Relaxed surfaces of Sc4C3 (I-43d)

Miller indices refer to the conventional cell with roughly a = 7.2 Å. A slab's termination, or an adsorbate's site, needn't be the most stable one. Unless it was free, the lattice is the bulk crystal's, which may come from another functional.

A (100) slab (18 C and 24 Sc atoms), relaxed in r2SCAN+rVV10:
42
Lattice="7.1827 0 0 0 7.1827 0 0 0 25.674" pbc="T T F"
Sc 0.77 7.029 7.668
Sc 6.526 3.211 7.994
C 0.002 5.195 8.571
C 6.907 1.148 8.934
Sc 5.026 5.766 8.891
Sc 2.18 4.783 8.972
C 4.398 3.621 9.131
C 2.675 7.027 9.093
Sc 1.89 1.928 9.489
Sc 4.727 1.461 9.65
C 6.92 1.887 10.221
Sc 0.212 6.803 10.592
Sc 6.797 4.038 10.764
C 5.286 6.172 11.043
C 1.784 4.486 11.131
Sc 3.934 3.906 11.359
Sc 3.123 6.747 11.365
C 3.539 1.728 11.757
Sc 5.686 1.432 12.446
Sc 1.415 2.127 12.409
C 0.779 0 12.837
C 6.12 3.591 12.837
Sc 5.686 5.751 13.228
Sc 1.415 5.056 13.265
C 3.539 5.455 13.917
Sc 3.123 0.436 14.309
Sc 3.934 3.277 14.315
C 1.784 2.696 14.543
C 5.286 1.011 14.631
Sc 6.797 3.145 14.91
Sc 0.212 0.38 15.082
C 6.92 5.296 15.453
Sc 4.727 5.721 16.024
Sc 1.89 5.254 16.185
C 4.398 3.562 16.543
C 2.675 0.156 16.581
Sc 2.18 2.4 16.702
C 6.907 6.035 16.74
Sc 5.026 1.416 16.783
C 0.002 1.987 17.103
Sc 6.526 3.972 17.68
Sc 0.77 0.153 18.006

A (100) slab (18 C and 24 Sc atoms), relaxed in r2SCAN+rVV10 with the first 17 atoms held:
42
Lattice="7.1827 0 0 0 7.1827 0 0 0 25.1349" pbc="T T F"
C 0 1.796 10.502
Sc 6.824 3.95 11.041
Sc 0.359 6.824 11.041
C 1.796 4.489 11.4
C 5.387 6.285 11.4
Sc 3.95 3.95 11.759
Sc 3.233 6.824 11.759
C 3.591 1.796 12.298
Sc 5.746 1.437 12.837
Sc 1.437 2.154 12.837
C 0.898 0 13.196
C 6.285 3.591 13.196
Sc 1.437 5.028 13.554
Sc 5.746 5.746 13.554
C 3.591 5.387 14.094
Sc 3.233 0.359 14.633
Sc 3.95 3.233 14.633
Sc 3.327 0.423 7.492
Sc 3.856 3.168 7.492
C 5.333 1.376 7.756
C 1.849 2.215 7.756
Sc 0.155 0.352 8.092
Sc 7.028 3.239 8.092
C 0 5.387 8.836
Sc 2.15 5.064 9.287
Sc 5.033 5.71 9.287
C 4.268 3.645 9.552
C 2.915 7.129 9.552
Sc 5.019 1.508 9.963
Sc 2.163 2.084 9.963
C 5.361 1.024 14.932
C 1.821 2.567 14.932
Sc 0.254 0.378 15.417
Sc 6.929 3.213 15.417
C 0 5.387 15.659
Sc 2.153 5.169 16.509
Sc 5.03 5.605 16.509
C 4.004 3.625 16.8
C 3.179 7.149 16.8
Sc 5.034 1.623 17.125
Sc 2.149 1.968 17.125
C 0 1.796 17.172

A (310) slab (30 C and 40 Sc atoms), relaxed in r2SCAN+rVV10 with the first 22 atoms held:
70
Lattice="7.1827 0 0 -3.5913 11.3568 0 0 0 25.9159" pbc="T T F"
Sc 3.233 5.452 10.971
Sc 1.437 11.13 10.971
C 5.387 1.987 11.141
C 3.591 10.505 11.141
Sc 0.359 6.132 11.198
Sc -1.437 10.903 11.652
C 2.694 7.382 11.993
Sc 5.746 3.861 12.334
C 1.796 1.42 12.844
C 3.591 4.259 12.844
Sc 0.359 8.632 12.787
Sc 1.437 3.634 13.014
Sc 3.233 9.312 13.014
C 0.898 10.789 13.128
Sc 6.824 0.909 13.242
Sc 5.028 6.587 13.242
C 0 5.962 13.412
C -1.796 8.802 13.412
Sc 3.95 1.589 13.469
Sc 2.154 6.36 13.923
C -0.898 2.839 14.264
Sc -1.437 10.675 14.605
Sc 2.067 1.797 7.874
Sc 3.903 6.822 8.066
Sc 5.197 1.389 8.398
C 0.037 2.425 8.384
C -2.223 8.723 8.421
Sc -0.21 7.311 8.484
C 3.511 3.34 8.681
C 1.748 10.651 8.714
Sc 1.499 4.398 8.755
Sc -0.372 10.139 8.756
Sc -3.273 10.644 8.899
C 1.924 6.584 8.987
Sc 5.62 3.967 9.334
C 2.401 0.589 9.646
C -1.578 6.178 9.621
Sc 2.124 8.511 10.055
Sc 0.37 1.86 10.517
C 0.002 8.785 10.577
Sc 3.218 2.481 10.726
Sc -2.118 8.136 10.667
C 1.089 4.014 10.886
C 5.396 5.63 10.937
Sc 3.946 4.113 15.063
C 3.628 11.162 15.122
C 1.769 8.182 15.241
Sc -0.391 4.735 15.272
Sc 1.519 10.443 15.302
C 4.617 6.216 15.376
Sc 1.4 2.009 15.498
Sc -0.401 7.747 15.564
C 3.57 1.431 15.655
Sc 3.949 8.346 15.775
C 1.771 4.241 15.973
Sc 5.664 1.745 16.225
C -1.193 9.668 16.648
Sc 1.968 6.207 17.046
C 5.36 3.698 17.205
Sc -3.263 10.999 17.371
Sc 3.246 0.151 17.481
Sc 5.001 5.857 17.529
C 1.764 10.945 17.516
Sc 3.166 3.099 17.62
C -0.132 6.843 17.603
C 1.308 1.685 17.708
Sc 1.608 8.852 17.846
C 3.624 7.856 17.899
Sc 0.25 3.597 18.01
Sc -1.538 8.446 18.412

A (211) slab (24 C and 32 Sc atoms), relaxed in r2SCAN+rVV10 with the first 22 atoms held:
56
Lattice="6.2204 0 0 0 10.1578 0 0 0 26.0418" pbc="T T F"
C 0.518 0.635 11.042
C 3.629 4.444 11.042
Sc 1.866 5.586 11.848
C 5.702 6.984 11.775
C 2.592 8.253 11.775
Sc 4.977 9.651 11.848
C 3.629 1.27 12.141
C 0.518 3.809 12.141
Sc 1.866 0 12.727
Sc 4.977 5.079 12.727
Sc 6.013 2.032 13.315
Sc 2.903 3.047 13.315
Sc 0.621 7.618 13.608
Sc 3.732 7.618 13.608
C 2.592 5.714 13.974
C 5.702 9.523 13.974
C 1.555 1.905 14.707
C 4.665 3.174 14.707
Sc 3.94 0.507 14.781
Sc 0.83 4.572 14.781
C 5.702 6.349 15.074
C 2.592 8.888 15.074
Sc 2.084 1.646 7.54
Sc 5.194 3.433 7.54
Sc 5.996 7.381 7.898
Sc 2.885 7.856 7.898
C 4.672 5.634 8.163
C 1.562 9.603 8.163
C 3.803 2.054 8.733
C 0.693 3.025 8.733
Sc 5.923 0.458 8.891
Sc 2.813 4.621 8.891
C 1.546 6.489 9.147
C 4.656 8.748 9.147
Sc 2.952 0.002 9.831
Sc 6.062 5.077 9.831
Sc 3.945 7.055 10.446
Sc 0.835 8.182 10.446
Sc 1.686 2.519 10.714
Sc 4.797 2.56 10.714
Sc 0.818 0.052 15.667
Sc 3.928 5.027 15.667
Sc 1.888 7.043 16.233
Sc 4.998 8.193 16.233
Sc 2.727 2.526 16.777
Sc 5.837 2.553 16.777
C 4.65 0.459 16.887
C 1.54 4.62 16.887
C 3.749 6.908 17.486
C 0.638 8.328 17.486
Sc 5.843 5.746 17.649
Sc 2.733 9.49 17.649
C 1.401 1.069 17.702
C 4.512 4.009 17.702
Sc 2.943 5.174 18.49
Sc 6.053 10.063 18.49

A (332) slab (42 C and 56 Sc atoms), relaxed in r2SCAN+rVV10 with the first 34 atoms held:
98
Lattice="10.1578 0 0 0 11.9111 0 0 0 25.6186" pbc="T T F"
C 1.905 2.436 10.857
C 8.253 8.392 10.857
C 9.523 0.271 11.24
C 0.635 6.226 11.24
Sc 4.572 1.841 11.278
Sc 5.586 7.797 11.278
Sc 2.539 4.331 11.891
Sc 7.618 10.286 11.891
Sc 0 2.274 12.043
Sc 7.111 3.465 12.044
Sc 0 8.229 12.043
Sc 3.047 9.421 12.044
C 6.349 0.812 12.197
C 3.809 6.768 12.197
C 6.984 5.685 12.388
C 3.174 11.64 12.388
C 4.444 3.519 12.771
Sc 9.651 5.09 12.81
C 5.714 9.475 12.771
Sc 0.507 11.045 12.81
Sc 2.539 1.624 13.422
Sc 7.618 7.579 13.422
Sc 8.126 0.758 13.575
Sc 5.079 5.522 13.575
Sc 2.032 6.714 13.575
Sc 5.079 11.478 13.575
C 1.27 4.061 13.728
C 8.888 10.016 13.728
C 8.253 2.978 13.92
C 1.905 8.933 13.92
C 0.635 0.812 14.303
Sc 5.586 2.383 14.341
C 9.523 6.768 14.303
Sc 4.572 8.338 14.341
Sc 1.885 5.579 7.56
Sc 8.273 11.535 7.56
C 9.825 4.355 7.881
C 0.332 10.311 7.881
C 7.954 1.678 7.996
C 2.204 7.634 7.996
C 9.745 5.658 8.08
C 0.413 11.613 8.08
Sc 5.73 1.232 8.324
Sc 4.428 7.187 8.324
Sc 10.021 2.018 8.435
Sc 0.137 7.974 8.435
Sc 7.618 3.793 8.688
Sc 2.54 9.748 8.688
Sc 3.163 2.82 9.048
Sc 6.995 8.775 9.048
C 3.857 0.539 9.273
C 6.301 6.494 9.273
C 3.034 5.069 9.367
C 7.124 11.024 9.367
C 5.727 2.943 9.714
C 4.431 8.899 9.714
Sc 0.598 4.457 9.939
Sc 9.56 10.412 9.939
Sc 7.7 1.107 10.335
Sc 2.457 7.063 10.335
Sc 5.086 4.983 10.367
Sc 5.072 10.939 10.367
Sc 2.016 0.261 10.451
Sc 8.142 6.217 10.451
C 8.859 3.49 10.639
C 1.299 9.446 10.639
Sc 7.611 4.939 14.923
Sc 2.547 10.894 14.923
Sc 10.112 2.831 15.076
Sc 3.036 4.023 15.116
Sc 0.046 8.787 15.076
Sc 7.122 9.978 15.116
C 6.972 0.33 15.547
C 3.69 1.434 15.461
C 3.186 6.286 15.547
C 6.468 7.39 15.461
C 5.624 4.012 15.795
Sc 0.487 5.621 15.803
C 4.534 9.967 15.795
Sc 9.671 11.577 15.803
Sc 7.608 2.481 16.461
Sc 2.55 8.436 16.461
Sc 5.007 0.049 16.608
C 8.919 4.476 16.585
Sc 5.151 6.004 16.608
C 1.238 10.431 16.585
Sc 1.759 1.289 16.737
Sc 8.399 7.245 16.737
C 1.88 3.635 17.08
C 8.278 9.591 17.08
C 9.486 1.441 17.222
C 0.672 7.397 17.222
Sc 4.421 2.997 17.322
Sc 5.736 8.953 17.322
Sc 2.438 5.761 17.733
Sc 7.719 11.717 17.733
Sc 10.044 3.396 18.049
Sc 0.114 9.352 18.049
